Relaxed surfaces of Y4MgPd (F-43m)

Miller indices refer to the conventional cell with roughly a = 13.9 Å. A slab's termination, or an adsorbate's site, needn't be the most stable one. Unless it was free, the lattice is the bulk crystal's, which may come from another functional.

A (111) slab (8 Mg, 8 Pd and 32 Y atoms, net moment 3.3 μB), relaxed in r2SCAN with the first 20 atoms held:
48
Lattice="9.824 0 0 -4.912 8.5078 0 0 0 29.6064" pbc="T T F"
Y 0 3.527 11.971
Y -1.858 6.744 11.971
Y 1.858 6.744 11.971
Mg 1.559 0.9 13.828
Mg 8.265 0.9 13.828
Mg 4.912 6.708 13.828
Y 4.912 0.749 13.935
Y 3.105 3.879 13.935
Y 6.719 3.879 13.935
Pd 0 5.672 13.896
Y 0 3.413 15.671
Y -1.957 6.802 15.671
Y 1.957 6.802 15.671
Mg 0 0 16.374
Y 3.054 1.763 16.959
Y 6.77 1.763 16.959
Y 4.912 4.981 16.959
Pd -2.101 4.459 17.328
Pd 2.101 4.459 17.328
Pd 0 8.098 17.328
Y 1.875 1.083 7.728
Y 7.949 1.083 7.728
Y 4.912 6.343 7.728
Mg 4.912 2.836 8.273
Y -1.89 4.581 9.029
Y 1.89 4.581 9.029
Y 0 7.854 9.029
Pd 0 2.423 9.309
Pd -2.813 7.296 9.309
Pd 2.813 7.296 9.309
Y 0 0 10.808
Y 3.112 1.796 10.927
Y 6.712 1.796 10.927
Y 4.912 4.915 10.927
Y 0 5.672 18.825
Y 0 2.087 19.03
Y -3.105 7.464 19.03
Y 3.105 7.464 19.03
Y 4.912 0.723 19.97
Y 3.082 3.892 19.97
Y 6.742 3.892 19.97
Mg 0 3.885 21.754
Mg -1.547 6.565 21.754
Mg 1.547 6.565 21.754
Y 1.871 1.08 21.885
Y 7.953 1.08 21.885
Pd 4.912 2.836 21.862
Y 4.912 6.347 21.885

A (110) slab (12 Mg, 12 Pd and 48 Y atoms, net moment 2.4 μB), relaxed in r2SCAN:
72
Lattice="9.824 0 0 0 13.8932 0 0 0 31.8299" pbc="T T F"
Mg 0 9.446 7.82
Pd 4.912 8.245 8.47
Y 1.948 7.026 9.238
Y 7.876 7.026 9.238
Y 0 12.552 9.237
Y 3.09 10.341 9.292
Y 6.734 10.341 9.292
Y 0 9.472 10.912
Y 1.921 1.4 11.048
Y 7.903 1.4 11.048
Y 0 4.517 10.98
Mg 3.359 4.576 11.048
Mg 6.465 4.576 11.048
Pd 2.113 12.422 11.03
Pd 7.711 12.422 11.03
Y 4.912 7.771 11.124
Y 4.912 12.985 11.08
Mg 4.912 2.344 12.507
Y 1.804 6.95 12.803
Y 8.02 6.95 12.803
Y 3.044 10.399 12.882
Y 6.78 10.399 12.882
Y 0 12.509 12.935
Pd 0 1.475 13.081
Pd 4.912 8.461 13.883
Y 1.842 3.466 14.028
Y 7.982 3.466 14.028
Y 4.912 5.584 14.009
Y 3.103 0.008 14.085
Y 6.721 0.008 14.085
Mg 0 9.321 14.357
Y 0 0.86 15.915
Y 4.912 2.56 15.915
Pd 2.797 5.432 15.915
Pd 7.027 5.432 15.915
Y 0 6.08 15.915
Y 2.924 8.315 15.915
Y 6.9 8.315 15.915
Y 4.912 11.33 15.915
Mg 1.55 11.526 15.915
Mg 8.274 11.526 15.915
Mg 0 9.321 17.473
Y 3.103 0.008 17.745
Y 6.721 0.008 17.745
Y 1.842 3.466 17.802
Y 7.982 3.466 17.802
Y 4.912 5.584 17.82
Pd 4.912 8.461 17.947
Pd 0 1.475 18.749
Y 3.044 10.399 18.948
Y 6.78 10.399 18.948
Y 0 12.509 18.895
Y 1.804 6.95 19.027
Y 8.02 6.95 19.027
Mg 4.912 2.344 19.323
Y 4.912 7.771 20.706
Y 1.921 1.4 20.782
Y 7.903 1.4 20.782
Mg 3.359 4.576 20.781
Mg 6.465 4.576 20.781
Pd 2.113 12.422 20.8
Pd 7.711 12.422 20.8
Y 4.912 12.985 20.75
Y 0 4.517 20.85
Y 0 9.472 20.918
Y 3.09 10.341 22.538
Y 6.734 10.341 22.538
Y 1.948 7.026 22.592
Y 7.876 7.026 22.592
Y 0 12.552 22.592
Pd 4.912 8.245 23.36
Mg 0 9.446 24.01

A (100) slab (8 Mg, 8 Pd and 32 Y atoms, net moment 6.9 μB), relaxed in r2SCAN with the first 17 atoms held:
48
Lattice="9.824 0 0 0 9.824 0 0 0 28.3082" pbc="T T F"
Y 4.912 4.912 11.692
Y 3.054 1.858 12.609
Y 6.77 1.858 12.609
Y 3.054 7.966 12.609
Y 6.77 7.966 12.609
Y 0 0 13.526
Mg 0 3.353 13.712
Mg 0 6.471 13.712
Pd 4.912 2.811 14.597
Pd 4.912 7.013 14.597
Y 2.955 4.912 14.699
Y 6.869 4.912 14.699
Y 4.912 0 15.236
Y 1.807 1.807 16.083
Y 8.017 1.807 16.083
Y 1.807 8.017 16.083
Y 8.017 8.017 16.083
Pd 0 2.163 7.844
Pd 0 7.661 7.844
Y 1.857 0 7.857
Y 7.967 0 7.857
Y 0 4.912 8.308
Y 3.075 3.071 9.166
Y 6.749 3.071 9.166
Y 3.075 6.753 9.166
Y 6.749 6.753 9.166
Y 4.912 0 10.003
Y 0 1.946 10.543
Y 0 7.878 10.543
Pd 2.133 0 10.582
Pd 7.691 0 10.582
Mg 1.567 4.912 11.464
Mg 8.257 4.912 11.464
Y 0 4.912 16.881
Y 4.912 2.944 17.458
Y 4.912 6.88 17.458
Pd 2.822 4.912 17.602
Pd 7.002 4.912 17.602
Mg 3.312 0 18.432
Mg 6.512 0 18.432
Y 0 0 18.606
Y 1.862 3.061 19.447
Y 7.962 3.061 19.447
Y 1.862 6.763 19.447
Y 7.962 6.763 19.447
Y 4.912 4.912 20.27
Mg 4.912 1.568 20.49
Mg 4.912 8.256 20.49

A (311) slab (12 Mg, 12 Pd and 48 Y atoms, net moment 6.2 μB), relaxed in r2SCAN with the first 28 atoms held:
72
Lattice="9.824 0 0 -4.912 16.2912 0 0 0 27.674" pbc="T T F"
Pd 4.912 9.94 11.646
Y -3.054 15.009 11.839
Y 3.054 15.009 11.839
Y 0 12.938 11.877
Mg 3.353 1.951 12.144
Mg 6.471 1.951 12.144
Y 0 1.872 12.312
Y 4.912 5.045 12.511
Y 0 7.044 12.86
Pd 2.811 6.771 13.438
Pd 7.013 6.771 13.438
Y -1.807 10.213 13.418
Y 1.807 10.213 13.418
Y 4.912 12.209 13.423
Mg 0 15.892 13.474
Pd 4.912 15.024 14.043
Y 4.912 8.585 14.18
Y 1.858 4.244 14.444
Y 7.966 4.244 14.444
Mg 4.912 2.421 14.803
Y 1.957 0.59 15.032
Y 7.867 0.59 15.032
Y -1.807 13.483 14.959
Y 1.807 13.483 14.959
Pd 0 2.534 15.835
Y -1.858 7.604 16.028
Y 1.858 7.604 16.028
Y 4.912 5.533 16.065
Y 3.055 6.276 7.846
Y 6.769 6.276 7.846
Y 0 3.936 7.928
Mg -1.564 9.422 8.06
Mg 1.564 9.422 8.06
Y 4.912 9.426 8.289
Y 0 12.611 8.384
Y 4.912 14.231 8.695
Y 1.787 1.13 9.202
Y 8.037 1.13 9.202
Y 4.912 3.344 9.225
Mg 0 6.951 9.236
Pd -2.121 14.327 9.3
Pd 2.121 14.327 9.3
Pd 4.912 6.098 9.864
Y 0 15.965 10.082
Y -3.017 11.704 10.343
Y 3.017 11.704 10.343
Mg 0 9.898 10.627
Y 1.83 4.559 10.744
Y 7.994 4.559 10.744
Y 2.954 7.999 10.853
Y 6.87 7.999 10.853
Mg 3.354 10.855 16.364
Mg 6.47 10.855 16.364
Y 0 10.82 16.511
Y 4.912 14.036 16.675
Y 0 15.896 16.949
Y 0 4.767 17.481
Pd -2.72 15.758 17.549
Pd 2.72 15.758 17.549
Y 3.062 2.75 17.563
Y 6.762 2.75 17.563
Mg 4.912 8.407 17.775
Y 0 1.105 18.291
Pd 0 7.469 18.375
Y -1.96 13.204 18.59
Y 1.96 13.204 18.59
Y 2.891 6.02 18.972
Y 6.933 6.02 18.972
Mg 4.912 11.391 19.007
Y -1.938 9.459 19.113
Y 1.938 9.459 19.113
Pd 0 11.405 19.406
